Relaxed structures from a DFT study of RhF adsorbed on Al/Rh-terminated RhAl(110)

They can include metastable forms and reference structures, such as a clean host or a free molecule. Learned potentials proposed many of the starting structures, and made any amorphous part.

A slab (Al32FRh33), relaxed in rev-vdW-DF2 with the first 32 atoms held:
66
Lattice="10.3569 0 0 -3.4523 9.7646 0 0 0 22.5" pbc="T T F"
Rh 0.863 1.221 6
Al 3.452 1.221 6
Rh 6.042 1.221 6
Al 8.631 1.221 6
Al 0 3.662 6
Rh 2.589 3.662 6
Al 5.178 3.662 6
Rh 7.768 3.662 6
Rh -0.863 6.103 6
Al 1.726 6.103 6
Rh 4.315 6.103 6
Al 6.905 6.103 6
Al -1.726 8.544 6
Rh 0.863 8.544 6
Al 3.452 8.544 6
Rh 6.042 8.544 6
Al 0 0 8.114
Rh 2.589 0 8.114
Al 5.178 0 8.114
Rh 7.768 0 8.114
Rh -0.863 2.441 8.114
Al 1.726 2.441 8.114
Rh 4.315 2.441 8.114
Al 6.905 2.441 8.114
Al -1.726 4.882 8.114
Rh 0.863 4.882 8.114
Al 3.452 4.882 8.114
Rh 6.042 4.882 8.114
Rh -2.589 7.324 8.114
Al 0 7.324 8.114
Rh 2.589 7.324 8.114
Al 5.179 7.324 8.114
Rh 0.844 1.234 10.193
Al 3.441 1.216 10.232
Rh 6.036 1.212 10.187
Rh 2.589 3.662 10.185
Rh 7.768 3.662 10.207
Rh -0.857 6.111 10.187
Al 1.738 6.108 10.233
Rh 4.334 6.09 10.193
Rh 0.863 8.544 10.178
Al 3.452 8.531 10.232
Rh 6.042 8.544 10.185
Al -1.725 8.557 10.233
Al 8.631 1.223 10.264
Al -0.002 3.661 10.264
Al 5.181 3.663 10.263
Al 6.904 6.1 10.264
Rh 2.575 0.01 12.241
Rh 4.256 2.414 12.242
Rh 0.922 4.909 12.242
Rh 2.604 7.313 12.241
Rh -2.584 7.388 12.242
Rh 4.31 9.7 12.242
Rh 9.47 2.458 12.289
Rh 6.066 4.865 12.289
Al -0.009 0.044 12.435
Al 6.785 2.272 12.4
Al 1.682 2.435 12.435
Al 3.497 4.888 12.435
Al -1.606 5.051 12.4
Al 5.188 7.279 12.435
Al 0.035 7.372 12.445
Al 1.692 9.716 12.445
Rh 7.768 3.661 14.009
F 7.767 3.662 15.898

A slab (Al32FRh33), relaxed in rev-vdW-DF2 with the first 32 atoms held:
66
Lattice="10.3569 0 0 -3.4523 9.7646 0 0 0 22.5" pbc="T T F"
Rh 0.863 1.221 6
Al 3.452 1.221 6
Rh 6.042 1.221 6
Al 8.631 1.221 6
Al 0 3.662 6
Rh 2.589 3.662 6
Al 5.178 3.662 6
Rh 7.768 3.662 6
Rh -0.863 6.103 6
Al 1.726 6.103 6
Rh 4.315 6.103 6
Al 6.905 6.103 6
Al -1.726 8.544 6
Rh 0.863 8.544 6
Al 3.452 8.544 6
Rh 6.042 8.544 6
Al 0 0 8.114
Rh 2.589 0 8.114
Al 5.178 0 8.114
Rh 7.768 0 8.114
Rh -0.863 2.441 8.114
Al 1.726 2.441 8.114
Rh 4.315 2.441 8.114
Al 6.905 2.441 8.114
Al -1.726 4.882 8.114
Rh 0.863 4.882 8.114
Al 3.452 4.882 8.114
Rh 6.042 4.882 8.114
Rh -2.589 7.324 8.114
Al 0 7.324 8.114
Rh 2.589 7.324 8.114
Al 5.179 7.324 8.114
Rh 0.858 1.212 10.187
Rh 6.023 1.234 10.193
Al 8.619 1.216 10.233
Rh 2.59 3.661 10.206
Rh 7.768 3.662 10.185
Rh -0.843 6.089 10.193
Rh 4.321 6.111 10.187
Al 6.917 6.108 10.232
Al -1.726 8.531 10.232
Rh 0.864 8.544 10.185
Rh 6.042 8.544 10.178
Al 3.453 8.556 10.233
Al 3.453 1.223 10.264
Al 0.003 3.663 10.264
Al 5.177 3.66 10.264
Al 1.727 6.1 10.264
Rh 7.754 0.009 12.241
Rh 9.436 2.414 12.242
Rh 6.102 4.909 12.241
Rh -2.574 7.313 12.241
Rh 2.596 7.387 12.242
Rh -0.868 9.699 12.241
Rh 4.294 2.456 12.288
Rh 0.891 4.862 12.29
Al 5.17 0.042 12.436
Al 1.608 2.272 12.4
Al 6.862 2.434 12.436
Al -1.68 4.889 12.434
Al 3.573 5.05 12.4
Al 0.01 7.278 12.434
Al 5.214 7.371 12.445
Al 6.871 9.715 12.445
Rh 2.595 3.658 14.01
F 2.579 3.67 15.898
